Relaxed structures: Fm-3m PbSe(110) on Pnma YScO3(100)

3 cells of PbSe(110) on 2 of YScO3(100), with [1-1-2] along [010]; the film is strained by +4.8% and +1.8% in the plane and −2.5% along its normal. The learned potential PET-MAD placed the film on the substrate, for up to three pairs of terminations. DFT then relaxed up to 6 Å on each side of the interface, with the rest of the substrate held and the rest of the film rigid, and the same atoms of each slab alone.

The strained slab of Fm-3m PbSe(110) alone (33 Pb and 33 Se atoms), relaxed in r2SCAN+rVV10:
66
Lattice="0 7.8883 0 -10.8338 0 0 0 0 34.56" pbc="T T F"
Pb -7.79 0.167 6.808
Se -2.158 0.547 6.762
Pb -0.567 2.799 6.808
Se -5.771 3.175 6.761
Pb -4.18 5.425 6.807
Se -9.381 5.805 6.763
Se -9.422 1.734 8.667
Pb -4.066 1.685 8.652
Pb -7.676 4.314 8.653
Se -2.201 4.364 8.667
Pb -0.454 6.942 8.653
Se -5.811 6.993 8.667
Pb -7.703 0.288 11.006
Se -2.127 0.587 10.995
Pb -0.48 2.918 11.006
Se -5.738 3.215 10.996
Pb -4.092 5.548 11.005
Se -9.349 5.845 10.996
Se -9.413 1.773 13.049
Pb -3.996 1.773 13.049
Pb -7.607 4.403 13.049
Se -2.19 4.403 13.049
Se -5.801 7.032 13.049
Pb -0.385 7.032 13.049
Pb -7.607 0.459 15.167
Se -2.19 0.459 15.167
Se -5.801 3.088 15.167
Pb -0.385 3.088 15.167
Se -9.413 5.718 15.167
Pb -3.996 5.718 15.167
Se -9.413 1.773 17.285
Pb -3.996 1.773 17.285
Pb -7.607 4.403 17.285
Se -2.19 4.403 17.285
Se -5.801 7.032 17.285
Pb -0.385 7.032 17.285
Pb -7.607 0.459 19.403
Se -2.19 0.459 19.403
Se -5.801 3.088 19.403
Pb -0.385 3.088 19.403
Se -9.413 5.718 19.403
Pb -3.996 5.718 19.403
Se -9.413 1.773 21.521
Pb -3.996 1.773 21.521
Pb -7.607 4.403 21.521
Se -2.19 4.403 21.521
Se -5.801 7.032 21.521
Pb -0.385 7.032 21.521
Pb -7.685 0.302 23.564
Se -2.104 0.601 23.56
Pb -0.463 2.931 23.564
Se -5.716 3.231 23.56
Pb -4.074 5.561 23.564
Se -9.327 5.86 23.56
Se -9.51 1.66 25.944
Pb -4.052 1.709 25.937
Pb -7.663 4.338 25.937
Se -2.288 4.29 25.944
Se -5.899 6.919 25.944
Pb -0.441 6.968 25.937
Se -2.349 0.238 27.817
Pb -7.546 0.582 27.793
Se -5.96 2.867 27.817
Pb -0.324 3.211 27.793
Se -9.571 5.497 27.817
Pb -3.935 5.841 27.793
